Relaxed structures from a DFT study of interstitial H in amorphous In-Ga-Zn oxide (In:Ga:Zn = 1:1:4)

They can include metastable forms and reference structures, such as a clean host or a free molecule. Learned potentials proposed many of the starting structures, and made any amorphous part.

A periodic cell (Ga12HIn12O84Zn48, charge +1), relaxed in r2SCAN:
157
Lattice="12.551 0 0 0 12.551 0 0 0 12.551" pbc="T T T"
O 6.968 9.277 0.067
O 0.594 8.786 0.173
O 0.685 4.528 0.359
O 10.492 6.149 0.459
In 0.188 6.647 0.479
O 8.73 11.922 0.532
In 6.978 5.975 0.61
Zn 3.765 0.034 0.742
O 10.34 2.829 0.737
Zn 1.854 10.187 0.677
O 5.62 11.982 0.685
Zn 2.11 3.283 0.839
Zn 3.94 5.754 0.817
O 0.135 11.428 0.795
O 5.524 2.454 0.976
Zn 9.426 1.181 1.172
Zn 1.116 0.427 1.545
O 2.759 1.582 1.487
O 7.979 4.404 1.537
O 10.044 9.664 1.495
Zn 9.962 4.571 1.568
Zn 9.965 7.721 1.632
Zn 12.013 9.74 1.708
Ga 7.069 2.882 1.882
O 5.36 6.465 1.88
O 8.094 7.277 1.922
O 2.755 11.324 1.923
O 3.238 4.375 1.977
Zn 6.933 8.877 2.078
O 11.951 7.634 2.227
Ga 9.149 11.094 2.177
O 7.835 1.315 2.401
Zn 6.471 12.374 2.417
In 4.21 2.524 2.706
O 10.065 12.536 2.866
O 7.496 10.692 2.95
O 5.02 0.663 3.363
O 0.874 0.582 3.502
O 6.094 3.414 3.528
Zn 2.416 4.988 3.539
O 10.2 5.079 3.478
Zn 8.463 6.203 3.568
Ga 5.369 6.69 3.705
O 5.793 8.489 3.653
O 0.014 10.488 3.659
H 6.323 4.365 3.752
In 2.03 11.164 3.82
Zn 11.709 12.344 3.838
In 11.613 6.741 4.039
Zn 8.949 0.841 4.305
O 9.688 7.525 4.325
O 3.033 3.128 4.383
O 0.936 5.78 4.449
O 6.817 5.761 4.478
O 3.783 6.146 4.581
O 2.615 9.277 4.621
Zn 4.454 9.365 4.583
Zn 1.89 1.634 4.783
Zn 7.16 10.536 4.944
Zn 9.807 3.837 4.953
Ga 4.755 0.151 5.086
O 8.496 2.467 5.175
O 11.678 3.235 5.34
Zn 2.126 7.518 5.317
O 2.923 12.451 5.272
Zn 6.602 2.685 5.354
Ga 12.202 9.858 5.38
O 10.374 10.109 5.387
O 5.27 10.939 5.382
O 10.892 0.422 5.528
O 12.545 8.055 5.515
O 8.188 12.062 5.593
Zn 3.868 4.415 5.676
Ga 9.329 8.639 5.693
In 0.406 4.605 6.11
O 7.567 9.003 6.078
O 5.676 1.242 6.195
Ga 11.82 1.704 6.384
Zn 7.143 5.358 6.393
O 5.602 4.072 6.534
Zn 9.873 11.617 6.513
O 1.098 1.439 6.618
O 9.021 4.614 6.683
O 0.446 10.897 6.709
O 2.263 4.15 6.847
Zn 7.267 0.436 7.027
Zn 1.916 12.147 6.992
O 2.108 7.258 7.282
O 9.819 7.934 7.28
Zn 4.716 10.653 7.302
O 5.01 8.745 7.405
O 11.937 5.769 7.503
Zn 9.915 6.069 7.509
Zn 0.158 7.663 7.466
Ga 6.778 8.229 7.593
Zn 9.273 3.001 7.847
O 11.144 2.302 7.993
O 7.156 6.471 7.976
Zn 2.048 2.553 8.056
O 6.123 11.811 8.108
Zn 2.265 5.588 8.244
Ga 4.895 3.84 8.26
O 3.329 11.71 8.274
O 8.348 1.294 8.398
O 10.215 11.059 8.354
O 3.91 2.315 8.487
Zn 3.687 7.875 8.507
Zn 12.248 10.807 8.507
O 4.13 5.503 8.681
O 11.978 8.829 8.793
Zn 4.732 0.599 8.894
In 9.816 9.006 9.028
O 7.507 9.11 9.133
O 1.11 1.605 9.495
O 1.234 4.594 9.492
Zn 8.035 5.518 9.549
O 9.961 6.304 9.525
Ga 6.714 10.789 9.493
Zn 9.426 12.518 9.456
O 8.787 3.741 9.646
Ga 11.85 1.913 9.651
O 6.052 3.925 9.709
In 11.81 5.276 9.664
Zn 7.364 2.345 9.814
O 2.455 8.76 9.796
In 2.999 10.827 10.244
O 0.662 10.954 10.248
Zn 5.262 5.777 10.262
O 5.014 7.656 10.356
O 10.957 0.548 10.499
O 5.766 1.257 10.495
O 5.189 10.688 10.451
O 8.047 11.531 10.523
In 0.457 8.782 10.612
O 11.395 3.427 10.66
Zn 6.78 8.225 10.912
O 12.45 6.779 10.954
Ga 2.037 1.537 11.091
O 9.867 8.926 11.088
Zn 1.94 4.935 11.214
O 7.759 6.539 11.279
O 3.063 0.07 11.398
Zn 9.541 3.061 11.35
Zn 9.785 6.974 11.395
Zn 3.395 7.962 11.413
In 5.097 3.006 11.541
O 2.962 3.131 11.502
Zn 12.262 12.12 11.595
In 7.032 0.239 11.928
O 8.001 2.059 11.887
O 5.31 5.049 12.088
Zn 8.817 10.186 12.07
O 3.411 9.742 12.196
O 0.598 1.424 12.305
O 2.525 6.464 12.269
Zn 5.271 10.224 12.367
Zn 12.077 3.036 12.518

A periodic cell (Ga12HIn12O84Zn48, charge +1), relaxed in HSE06:
157
Lattice="12.551 0 0 0 12.551 0 0 0 12.551" pbc="T T T"
O 6.95 9.268 0.061
O 0.586 8.785 0.171
O 0.681 4.541 0.363
O 10.488 6.159 0.457
In 0.174 6.652 0.475
O 8.717 11.912 0.529
In 6.977 5.97 0.613
Zn 3.76 0.033 0.734
O 10.344 2.842 0.735
Zn 1.853 10.19 0.666
O 5.62 11.99 0.67
Zn 2.108 3.283 0.835
Zn 3.943 5.741 0.824
O 0.142 11.428 0.789
O 5.518 2.47 0.975
Zn 9.396 1.197 1.148
Zn 1.119 0.431 1.541
O 2.765 1.583 1.484
O 7.974 4.389 1.497
O 10.036 9.667 1.509
Zn 9.956 4.578 1.577
Zn 9.963 7.722 1.627
Zn 12 9.745 1.691
Ga 7.057 2.888 1.885
O 5.37 6.446 1.881
O 8.095 7.27 1.929
O 2.753 11.321 1.924
O 3.224 4.37 1.98
Zn 6.935 8.872 2.081
O 11.951 7.623 2.224
Ga 9.142 11.104 2.171
O 7.824 1.321 2.387
Zn 6.466 12.382 2.402
In 4.203 2.529 2.697
O 10.057 12.538 2.864
O 7.496 10.697 2.951
O 5.018 0.675 3.354
O 0.871 0.58 3.493
O 6.086 3.428 3.518
O 10.197 5.087 3.482
Zn 2.415 4.985 3.551
Zn 8.462 6.222 3.588
O 5.772 8.477 3.633
Ga 5.367 6.681 3.702
O 0.013 10.493 3.669
H 6.316 4.371 3.75
In 2.019 11.165 3.804
Zn 11.704 12.349 3.832
In 11.616 6.743 4.029
Zn 8.953 0.841 4.309
O 3.039 3.122 4.377
O 0.911 5.766 4.445
O 9.706 7.506 4.37
O 6.812 5.761 4.483
O 3.78 6.141 4.576
O 2.618 9.288 4.598
Zn 4.457 9.387 4.556
Zn 1.893 1.626 4.774
Zn 9.817 3.841 4.964
Zn 7.172 10.544 4.951
Ga 4.754 0.15 5.067
O 8.496 2.478 5.143
Zn 6.602 2.683 5.331
Zn 2.13 7.538 5.323
O 2.926 12.437 5.251
O 11.689 3.242 5.36
Ga 12.212 9.852 5.381
O 10.388 10.09 5.417
O 5.274 10.943 5.373
O 10.912 0.423 5.531
O 0 8.052 5.512
O 8.202 12.062 5.606
Zn 3.87 4.408 5.678
Ga 9.338 8.631 5.719
In 0.402 4.62 6.112
O 7.573 8.998 6.073
O 5.688 1.234 6.164
Ga 11.832 1.706 6.386
Zn 7.142 5.351 6.406
O 5.602 4.063 6.539
Zn 9.893 11.618 6.509
O 1.104 1.424 6.611
O 9.027 4.612 6.698
O 0.455 10.877 6.716
O 2.247 4.145 6.839
Zn 7.261 0.438 7.027
Zn 1.927 12.127 6.972
O 2.118 7.261 7.285
O 9.785 7.935 7.32
Zn 4.727 10.66 7.3
O 5.025 8.755 7.422
O 11.948 5.77 7.511
Zn 9.928 6.068 7.527
Zn 0.168 7.664 7.468
Ga 6.789 8.232 7.595
Zn 9.285 3.002 7.873
O 11.149 2.286 7.993
Zn 2.065 2.53 8.035
O 7.155 6.475 7.982
O 6.121 11.819 8.115
Zn 2.279 5.578 8.232
Ga 4.903 3.828 8.264
O 3.324 11.698 8.277
O 8.344 1.293 8.401
O 10.219 11.064 8.361
O 3.922 2.302 8.472
Zn 3.696 7.888 8.513
Zn 12.251 10.79 8.51
O 4.133 5.48 8.681
O 11.974 8.82 8.807
Zn 4.724 0.587 8.924
In 9.817 9.037 9.033
O 7.502 9.122 9.13
O 1.115 1.629 9.5
O 1.238 4.637 9.508
O 9.97 6.255 9.539
Ga 6.708 10.791 9.491
Zn 9.429 12.523 9.465
Zn 8.038 5.51 9.557
Ga 11.857 1.92 9.651
O 8.772 3.728 9.662
O 6.044 3.912 9.72
In 11.827 5.285 9.675
Zn 7.361 2.335 9.823
O 2.45 8.767 9.8
In 2.994 10.826 10.242
O 0.667 10.94 10.25
Zn 5.242 5.77 10.267
O 5.005 7.651 10.357
O 5.181 10.696 10.438
O 10.973 0.551 10.493
O 5.762 1.266 10.52
O 8.035 11.535 10.521
O 11.4 3.433 10.647
In 0.467 8.778 10.613
Zn 6.776 8.212 10.901
O 12.435 6.794 10.963
Ga 2.04 1.546 11.091
O 9.835 8.923 11.075
Zn 1.942 4.943 11.231
O 7.749 6.532 11.288
O 3.049 0.069 11.384
Zn 9.543 3.074 11.358
Zn 9.782 6.971 11.382
Zn 3.391 7.97 11.417
In 5.093 3.013 11.549
O 2.968 3.132 11.504
Zn 12.278 12.122 11.587
In 7.03 0.235 11.923
O 8.033 2.018 11.895
O 5.311 5.046 12.088
Zn 8.786 10.178 12.07
O 3.406 9.755 12.184
O 0.608 1.442 12.307
O 2.532 6.473 12.28
Zn 5.268 10.235 12.351
Zn 12.074 3.049 12.507

A periodic cell (Ga12HIn12O84Zn48, charge +1), relaxed in r2SCAN:
157
Lattice="12.551 0 0 0 12.551 0 0 0 12.551" pbc="T T T"
O 7.028 9.226 0.065
O 0.564 8.911 0.246
O 0.689 4.515 0.345
O 10.499 6.154 0.5
In 0.186 6.624 0.513
O 8.686 11.883 0.54
In 6.99 5.934 0.635
Zn 3.768 0.047 0.746
O 10.352 2.839 0.717
O 5.589 11.937 0.679
Zn 2.122 3.296 0.843
Zn 2.059 9.885 0.797
O 5.561 2.383 0.934
Zn 3.953 5.769 0.862
O 12.153 11.657 0.884
Zn 9.238 1.26 1.022
H 11.348 12.052 1.26
Zn 1.102 0.469 1.545
O 2.755 1.59 1.474
O 7.986 4.323 1.48
Zn 9.945 4.556 1.589
O 10.044 9.643 1.554
Zn 9.956 7.705 1.691
Zn 12.006 9.668 1.811
O 2.46 11.399 1.796
O 5.389 6.445 1.909
O 8.097 7.234 1.949
O 3.223 4.378 1.975
Ga 6.965 2.933 2.056
Zn 6.926 8.823 2.101
Ga 9.107 11.077 2.191
O 12.008 7.604 2.251
O 7.798 1.311 2.415
Zn 6.446 12.368 2.406
In 4.204 2.498 2.721
O 10.074 12.505 2.84
O 7.46 10.673 2.954
O 4.854 0.486 3.258
O 0.839 0.568 3.5
O 5.914 3.398 3.506
O 10.205 5.087 3.496
Zn 2.43 4.978 3.555
Zn 8.478 6.211 3.631
O 5.782 8.443 3.647
O 0 10.478 3.655
Ga 5.436 6.597 3.751
In 2.011 11.179 3.814
Zn 11.671 12.34 3.895
In 11.636 6.721 4.067
Zn 8.89 0.858 4.236
O 9.742 7.585 4.271
O 2.973 3.118 4.384
O 0.955 5.778 4.476
O 2.615 9.264 4.507
O 6.91 5.939 4.648
O 3.796 6.126 4.596
Zn 4.461 9.344 4.551
Zn 1.861 1.623 4.781
Zn 7.147 10.535 4.948
Ga 4.745 0.132 5.038
Zn 9.806 3.824 4.955
O 8.477 2.479 5.147
Zn 6.56 2.797 5.211
O 11.7 3.236 5.314
Zn 2.17 7.505 5.298
O 2.905 12.433 5.271
Ga 12.201 9.85 5.392
O 10.383 10.122 5.411
O 5.25 10.92 5.379
O 0.026 8.059 5.52
O 10.883 0.425 5.562
O 8.18 12.073 5.56
Zn 3.904 4.368 5.65
Ga 9.339 8.641 5.678
O 5.689 1.269 6.065
In 0.423 4.589 6.128
O 7.59 9.024 6.096
Ga 11.818 1.718 6.379
Zn 7.156 5.345 6.456
Zn 9.832 11.627 6.519
O 1.091 1.414 6.622
O 5.607 4.071 6.566
O 9.051 4.615 6.7
O 0.464 10.88 6.715
O 2.28 4.14 6.866
Zn 7.246 0.509 6.96
Zn 1.93 12.129 7.001
O 2.157 7.292 7.281
O 9.835 7.924 7.261
Zn 4.731 10.662 7.292
O 5.032 8.757 7.423
O 11.976 5.789 7.513
Zn 9.956 6.064 7.512
Zn 0.205 7.681 7.468
Ga 6.796 8.217 7.59
Zn 9.269 3.012 7.844
O 11.164 2.381 7.967
Zn 2.086 2.513 8.012
O 7.162 6.472 8.039
O 6.14 11.837 8.083
Zn 2.302 5.601 8.225
Ga 4.906 3.82 8.276
O 3.335 11.692 8.291
O 8.342 1.31 8.362
O 10.209 11.06 8.358
O 3.931 2.282 8.481
Zn 3.704 7.896 8.517
Zn 12.228 10.816 8.5
O 4.144 5.476 8.71
O 12.002 8.838 8.796
Zn 4.755 0.582 8.908
In 9.829 8.989 9.018
O 7.526 9.107 9.132
Zn 9.405 12.538 9.445
O 1.123 1.644 9.488
O 1.259 4.706 9.532
O 9.99 6.347 9.536
Ga 6.734 10.79 9.454
Ga 11.864 1.983 9.614
Zn 8.081 5.535 9.57
O 8.799 3.75 9.658
O 6.062 3.901 9.733
In 11.846 5.345 9.689
Zn 7.387 2.331 9.817
O 2.451 8.782 9.844
Zn 5.315 5.771 10.245
O 5.042 7.657 10.316
In 3.044 10.815 10.269
O 0.632 10.976 10.286
O 10.946 0.619 10.432
O 5.772 1.266 10.5
O 5.222 10.713 10.451
O 8.049 11.526 10.508
In 0.435 8.834 10.647
O 11.44 3.477 10.654
Zn 6.818 8.198 10.898
O 12.406 6.865 11.024
Ga 2.059 1.538 11.073
O 9.912 8.946 11.085
Zn 1.986 4.942 11.247
Zn 9.579 3.099 11.335
O 7.79 6.526 11.307
O 3.058 0.052 11.398
Zn 9.814 6.998 11.431
Zn 3.44 7.894 11.385
O 2.967 3.128 11.5
Zn 12.244 12.197 11.504
In 5.106 3.022 11.56
O 8.152 1.902 11.81
In 6.98 0.207 11.907
O 5.291 5.078 12.087
Zn 8.825 10.181 12.058
O 3.538 9.642 12.238
O 0.609 1.378 12.285
O 2.504 6.494 12.328
Zn 5.368 10.18 12.354
Zn 12.089 3.016 12.51

A periodic cell (Ga12HIn12O84Zn48, charge +1), relaxed in HSE06:
157
Lattice="12.551 0 0 0 12.551 0 0 0 12.551" pbc="T T T"
O 7.008 9.219 0.055
O 0.563 8.916 0.249
O 0.685 4.525 0.352
O 10.495 6.162 0.492
In 0.174 6.626 0.509
O 8.679 11.878 0.537
In 6.989 5.927 0.637
Zn 3.762 0.046 0.741
O 10.35 2.849 0.71
O 5.591 11.947 0.66
Zn 2.122 3.294 0.841
Zn 2.071 9.876 0.796
O 5.553 2.392 0.926
Zn 3.955 5.755 0.87
O 12.151 11.666 0.886
Zn 9.232 1.266 1.011
H 11.35 12.053 1.266
Zn 1.107 0.468 1.548
O 2.759 1.59 1.476
O 7.976 4.313 1.452
Zn 9.934 4.563 1.593
O 10.04 9.64 1.571
Zn 9.954 7.703 1.68
Zn 11.996 9.666 1.808
O 2.456 11.391 1.803
O 5.4 6.426 1.908
Ga 6.958 2.931 2.044
O 3.212 4.372 1.979
O 8.098 7.227 1.951
Zn 6.927 8.816 2.102
O 12.01 7.59 2.245
Ga 9.104 11.081 2.182
O 7.794 1.313 2.396
Zn 6.444 12.37 2.389
In 4.202 2.501 2.714
O 10.07 12.502 2.838
O 7.463 10.675 2.951
O 4.858 0.495 3.249
O 0.839 0.564 3.5
O 5.909 3.391 3.489
O 10.205 5.094 3.496
Zn 2.431 4.971 3.568
Zn 8.478 6.227 3.644
O 5.757 8.433 3.624
Ga 5.434 6.591 3.746
O 0.001 10.478 3.666
In 2.002 11.178 3.806
Zn 11.668 12.342 3.891
In 11.64 6.721 4.055
Zn 8.884 0.86 4.228
O 9.758 7.564 4.316
O 2.981 3.111 4.382
O 0.935 5.77 4.473
O 2.619 9.274 4.493
Zn 4.467 9.358 4.542
O 3.796 6.119 4.592
O 6.905 5.945 4.651
Zn 1.866 1.616 4.777
Ga 4.746 0.13 5.021
Zn 9.818 3.83 4.965
Zn 7.161 10.542 4.952
O 8.48 2.49 5.112
Zn 6.563 2.793 5.193
O 11.714 3.244 5.336
Zn 2.167 7.522 5.304
O 2.91 12.418 5.253
Ga 12.21 9.844 5.397
O 10.397 10.105 5.439
O 5.258 10.925 5.372
O 0.029 8.054 5.52
O 10.911 0.423 5.569
O 8.194 12.077 5.566
Zn 3.909 4.364 5.653
Ga 9.349 8.633 5.705
O 5.699 1.26 6.038
In 0.419 4.608 6.13
O 7.596 9.019 6.09
Ga 11.833 1.721 6.383
Zn 7.157 5.346 6.461
Zn 9.852 11.631 6.511
O 1.101 1.403 6.62
O 5.612 4.062 6.569
O 9.059 4.617 6.711
O 0.473 10.861 6.725
O 2.264 4.138 6.859
Zn 7.242 0.508 6.956
Zn 1.938 12.112 6.984
O 2.164 7.296 7.288
O 9.806 7.928 7.301
Zn 4.741 10.671 7.29
O 5.045 8.768 7.431
O 11.987 5.79 7.523
Zn 9.97 6.065 7.53
Zn 0.213 7.683 7.474
Ga 6.804 8.223 7.59
Zn 9.281 3.016 7.865
O 11.169 2.364 7.969
Zn 2.099 2.5 8
O 7.165 6.479 8.04
O 6.139 11.844 8.087
Zn 2.316 5.593 8.217
Ga 4.915 3.811 8.276
O 3.331 11.683 8.293
O 8.338 1.312 8.362
O 10.21 11.067 8.364
O 3.942 2.275 8.462
Zn 3.712 7.91 8.519
Zn 12.229 10.803 8.507
O 4.149 5.456 8.704
O 11.998 8.832 8.814
Zn 4.748 0.576 8.925
In 9.829 9.022 9.024
O 7.52 9.121 9.127
O 1.127 1.666 9.495
O 1.265 4.747 9.548
Ga 6.726 10.795 9.453
Zn 9.404 12.546 9.451
Ga 11.869 1.989 9.616
Zn 8.084 5.53 9.573
O 10.001 6.301 9.551
O 8.786 3.742 9.667
O 6.053 3.888 9.741
In 11.862 5.355 9.703
Zn 7.383 2.326 9.821
O 2.447 8.796 9.851
Zn 5.293 5.761 10.249
O 5.029 7.647 10.312
In 3.039 10.817 10.266
O 0.628 10.967 10.297
O 10.956 0.625 10.427
O 5.209 10.715 10.434
O 5.765 1.27 10.517
O 8.033 11.534 10.508
O 11.444 3.484 10.644
In 0.445 8.835 10.653
Zn 6.81 8.186 10.883
O 12.405 6.88 11.033
Ga 2.056 1.543 11.078
O 9.873 8.942 11.074
Zn 9.578 3.107 11.338
Zn 1.986 4.949 11.265
O 7.773 6.518 11.312
O 3.04 0.048 11.391
Zn 9.802 6.996 11.418
Zn 3.436 7.903 11.387
O 2.97 3.126 11.504
Zn 12.245 12.202 11.506
In 5.101 3.026 11.563
O 8.163 1.883 11.8
In 6.98 0.214 11.904
Zn 8.789 10.179 12.05
O 5.29 5.072 12.088
O 3.539 9.652 12.231
O 0.613 1.393 12.29
O 2.511 6.503 12.339
Zn 5.365 10.195 12.336
Zn 12.084 3.03 12.5

A periodic cell (Ga12HIn12O84Zn48, charge +1), relaxed in r2SCAN:
157
Lattice="12.551 0 0 0 12.551 0 0 0 12.551" pbc="T T T"
Zn 12.049 3.104 0.046
O 0.819 1.656 0.08
O 0.545 8.756 0.105
O 7.015 9.21 0.073
O 0.691 4.578 0.378
O 10.507 6.167 0.47
In 0.173 6.646 0.476
O 8.689 11.9 0.546
In 6.975 5.957 0.637
Zn 1.789 10.09 0.649
O 10.312 2.861 0.749
O 0.002 11.385 0.717
O 5.633 11.865 0.703
Zn 3.749 12.236 0.709
Zn 2.077 3.224 0.836
H 4.059 1.839 0.877
O 5.584 2.408 0.877
Zn 3.941 5.672 0.859
Zn 9.296 1.224 1.054
O 3.214 1.55 1.326
O 7.982 4.339 1.446
Zn 0.99 0.312 1.534
O 10.009 9.665 1.502
Zn 9.926 4.594 1.605
Zn 9.953 7.722 1.667
Zn 11.969 9.729 1.735
O 5.364 6.342 1.932
O 2.503 11.355 1.893
Ga 6.979 2.938 2.019
O 3.191 4.269 1.992
O 8.095 7.244 1.95
Zn 6.959 8.865 2.112
O 11.966 7.67 2.227
Ga 9.144 11.12 2.193
O 7.796 1.323 2.399
Zn 6.454 12.373 2.425
O 10.059 0.003 2.885
In 4.253 2.542 2.924
O 7.496 10.688 2.973
O 4.932 0.547 3.358
O 0.903 0.629 3.462
O 5.998 3.433 3.521
Zn 2.418 4.998 3.532
O 10.198 5.099 3.511
Zn 8.469 6.234 3.641
O 5.758 8.443 3.599
Ga 5.432 6.6 3.749
O 0.001 10.531 3.661
In 2.023 11.168 3.879
Zn 11.705 12.405 3.853
In 11.631 6.759 4.036
Zn 8.878 0.877 4.243
O 9.731 7.599 4.276
O 2.941 3.143 4.448
O 0.937 5.787 4.442
O 3.778 6.136 4.584
O 2.636 9.281 4.603
Zn 4.484 9.344 4.563
O 6.907 5.977 4.671
Zn 1.849 1.627 4.866
Zn 9.805 3.834 4.976
Zn 7.165 10.563 4.959
Ga 4.761 0.139 5.118
O 8.485 2.477 5.182
Zn 6.576 2.804 5.256
Zn 2.165 7.518 5.316
O 2.911 12.463 5.31
O 11.679 3.223 5.374
Ga 12.196 9.873 5.378
O 10.378 10.117 5.44
O 5.262 10.923 5.403
O 0.015 8.074 5.501
O 10.951 0.412 5.576
O 8.189 12.096 5.582
Zn 3.868 4.442 5.698
Ga 9.329 8.642 5.689
O 5.689 1.297 6.147
In 0.437 4.59 6.092
O 7.576 9.03 6.086
Ga 11.827 1.71 6.445
Zn 7.157 5.357 6.467
Zn 9.855 11.649 6.518
O 5.588 4.103 6.563
O 1.106 1.465 6.715
O 9.041 4.601 6.729
O 0.489 10.89 6.694
O 2.274 4.169 6.879
Zn 7.261 0.502 6.997
Zn 1.919 12.176 7.048
O 2.125 7.263 7.284
O 9.773 7.907 7.281
Zn 4.726 10.639 7.315
Zn 0.172 7.641 7.432
O 5.029 8.736 7.418
O 11.968 5.749 7.503
Zn 9.95 6.055 7.533
Ga 6.801 8.221 7.586
Zn 9.284 2.995 7.87
O 11.159 2.306 8.054
O 7.144 6.475 8.054
O 6.13 11.836 8.092
Zn 2.012 2.641 8.204
Ga 4.891 3.863 8.274
Zn 2.256 5.602 8.26
O 3.346 11.71 8.291
O 8.374 1.283 8.393
O 10.22 11.063 8.362
O 3.899 2.343 8.526
Zn 3.74 7.829 8.524
Zn 12.24 10.767 8.456
O 4.124 5.534 8.722
O 11.967 8.792 8.755
Zn 4.742 0.624 8.866
In 9.811 9.011 9.015
O 7.519 9.122 9.124
O 1.274 4.499 9.478
O 10.006 6.275 9.548
Ga 6.714 10.798 9.473
Zn 9.411 12.507 9.489
O 1.107 1.555 9.61
In 11.837 5.214 9.65
Zn 8.057 5.502 9.564
Ga 11.851 1.878 9.704
O 8.809 3.734 9.678
O 6.092 3.938 9.691
Zn 7.405 2.309 9.825
O 2.507 8.728 9.813
In 3.013 10.796 10.231
O 0.665 10.87 10.192
Zn 5.302 5.812 10.264
O 5.058 7.692 10.383
O 10.983 0.49 10.531
O 5.767 1.26 10.484
In 0.493 8.696 10.539
O 5.196 10.707 10.455
O 8.036 11.512 10.531
O 11.433 3.397 10.705
O 0.03 6.685 10.912
Zn 6.858 8.198 10.888
O 9.873 8.918 11.076
Ga 2.058 1.521 11.181
Zn 1.931 4.947 11.226
O 7.785 6.508 11.299
Zn 9.549 3.126 11.385
Zn 9.78 6.967 11.403
Zn 3.437 7.941 11.448
O 2.978 12.534 11.446
O 2.996 3.125 11.51
In 5.136 3.057 11.483
Zn 12.135 11.868 11.502
O 8.15 1.887 11.786
In 6.971 0.21 11.93
O 5.314 5.077 12.075
Zn 8.823 10.169 12.095
O 3.427 9.743 12.243
O 2.572 6.452 12.296
Zn 5.333 10.108 12.324

A periodic cell (Ga12HIn12O84Zn48, charge +1), relaxed in HSE06:
157
Lattice="12.551 0 0 0 12.551 0 0 0 12.551" pbc="T T T"
Zn 12.083 3.122 0.087
O 0.533 8.753 0.104
O 6.97 9.187 0.076
O 0.906 1.703 0.164
O 0.717 4.603 0.403
O 10.498 6.167 0.452
In 0.152 6.649 0.474
O 5.82 2.221 0.598
In 6.968 5.928 0.634
Zn 1.775 10.121 0.629
O 8.666 11.875 0.57
O 12.54 11.38 0.717
O 5.621 11.845 0.696
Zn 3.743 12.284 0.712
O 10.34 2.855 0.771
Zn 2.162 3.236 0.807
H 4.417 1.866 0.879
Zn 3.942 5.656 0.861
Zn 9.332 1.188 1.022
O 3.478 1.64 1.23
O 7.972 4.286 1.363
Zn 0.948 0.304 1.556
Zn 9.906 4.585 1.614
Zn 9.941 7.714 1.639
O 10.008 9.649 1.564
Zn 11.952 9.72 1.74
Ga 6.972 2.877 1.929
O 5.372 6.345 1.911
O 8.094 7.216 1.949
O 2.478 11.409 1.888
O 3.2 4.265 2.025
Zn 6.945 8.84 2.11
O 11.962 7.652 2.224
Ga 9.134 11.109 2.205
O 7.796 1.285 2.359
Zn 6.442 12.336 2.421
O 10.057 12.536 2.899
In 4.17 2.5 3.005
O 7.489 10.672 2.988
O 4.917 0.524 3.363
O 5.954 3.369 3.393
O 0.884 0.636 3.479
Zn 2.387 5.015 3.534
O 10.191 5.111 3.504
O 5.739 8.418 3.594
Zn 8.465 6.255 3.659
Ga 5.419 6.585 3.73
O 0.005 10.54 3.69
In 2.018 11.175 3.867
Zn 11.688 12.408 3.892
In 11.619 6.768 4.031
Zn 8.846 0.88 4.214
O 0.895 5.782 4.446
O 9.735 7.57 4.355
O 2.89 3.144 4.477
O 6.884 5.924 4.639
O 3.763 6.136 4.566
O 2.642 9.298 4.575
Zn 4.494 9.345 4.57
Zn 1.809 1.617 4.903
Zn 9.812 3.84 4.979
Zn 7.177 10.571 4.978
Ga 4.755 0.123 5.123
O 8.458 2.514 5.086
Zn 6.557 2.823 5.177
Zn 2.137 7.562 5.331
O 2.903 12.455 5.303
O 11.683 3.227 5.405
Ga 12.199 9.88 5.398
O 5.264 10.92 5.413
O 0.008 8.08 5.505
O 10.387 10.115 5.492
O 10.976 0.414 5.626
O 8.197 12.11 5.585
Zn 3.833 4.477 5.708
Ga 9.339 8.645 5.737
O 5.695 1.31 6.101
In 0.414 4.615 6.104
O 7.58 9.027 6.089
Ga 11.832 1.725 6.483
O 5.573 4.11 6.525
Zn 7.156 5.364 6.457
Zn 9.852 11.666 6.543
O 9.044 4.603 6.737
O 0.491 10.869 6.727
O 1.105 1.462 6.752
O 2.243 4.183 6.875
Zn 7.255 0.523 6.987
Zn 1.915 12.164 7.048
O 2.112 7.277 7.29
O 9.743 7.923 7.341
Zn 4.732 10.637 7.332
Zn 0.155 7.651 7.445
O 5.033 8.737 7.42
O 11.959 5.758 7.516
Zn 9.94 6.066 7.562
Ga 6.806 8.237 7.598
Zn 9.309 3.018 7.905
O 7.154 6.487 8.039
O 11.184 2.343 8.085
O 6.13 11.848 8.084
Zn 2.013 2.666 8.235
Ga 4.906 3.88 8.242
Zn 2.256 5.61 8.252
O 3.342 11.713 8.293
O 8.402 1.287 8.364
O 10.198 11.081 8.403
O 3.909 2.37 8.516
Zn 3.755 7.832 8.537
Zn 12.215 10.754 8.476
O 4.124 5.534 8.708
Zn 4.732 0.633 8.841
O 11.946 8.782 8.795
In 9.79 9.055 9.042
O 7.496 9.153 9.13
O 1.266 4.512 9.469
Ga 6.691 10.832 9.489
O 1.112 1.567 9.644
Zn 8.033 5.489 9.566
O 10.012 6.228 9.575
Zn 9.38 12.532 9.568
Ga 11.862 1.885 9.729
O 8.81 3.739 9.701
O 6.106 3.956 9.654
In 11.841 5.209 9.66
Zn 7.446 2.287 9.816
O 2.509 8.732 9.814
O 0.676 10.841 10.197
In 3 10.798 10.227
Zn 5.269 5.802 10.283
O 5.793 1.269 10.426
O 5.043 7.677 10.383
O 5.154 10.673 10.421
O 11.023 0.472 10.524
In 0.518 8.675 10.541
O 7.971 11.544 10.575
O 11.467 3.401 10.736
O 0.074 6.666 10.912
Zn 6.84 8.195 10.878
O 9.79 8.918 11.086
Ga 2.067 1.527 11.202
Zn 1.895 4.987 11.226
O 7.745 6.494 11.299
In 5.098 3.054 11.37
Zn 9.582 3.157 11.404
Zn 9.735 6.963 11.394
O 2.958 12.527 11.444
O 2.992 3.145 11.459
Zn 3.436 7.96 11.459
Zn 12.141 11.825 11.489
O 8.344 1.74 11.655
In 6.924 0.319 11.996
O 5.304 5.025 12.08
Zn 8.725 10.194 12.074
O 3.406 9.756 12.243
O 2.595 6.46 12.299
Zn 5.316 10.13 12.301
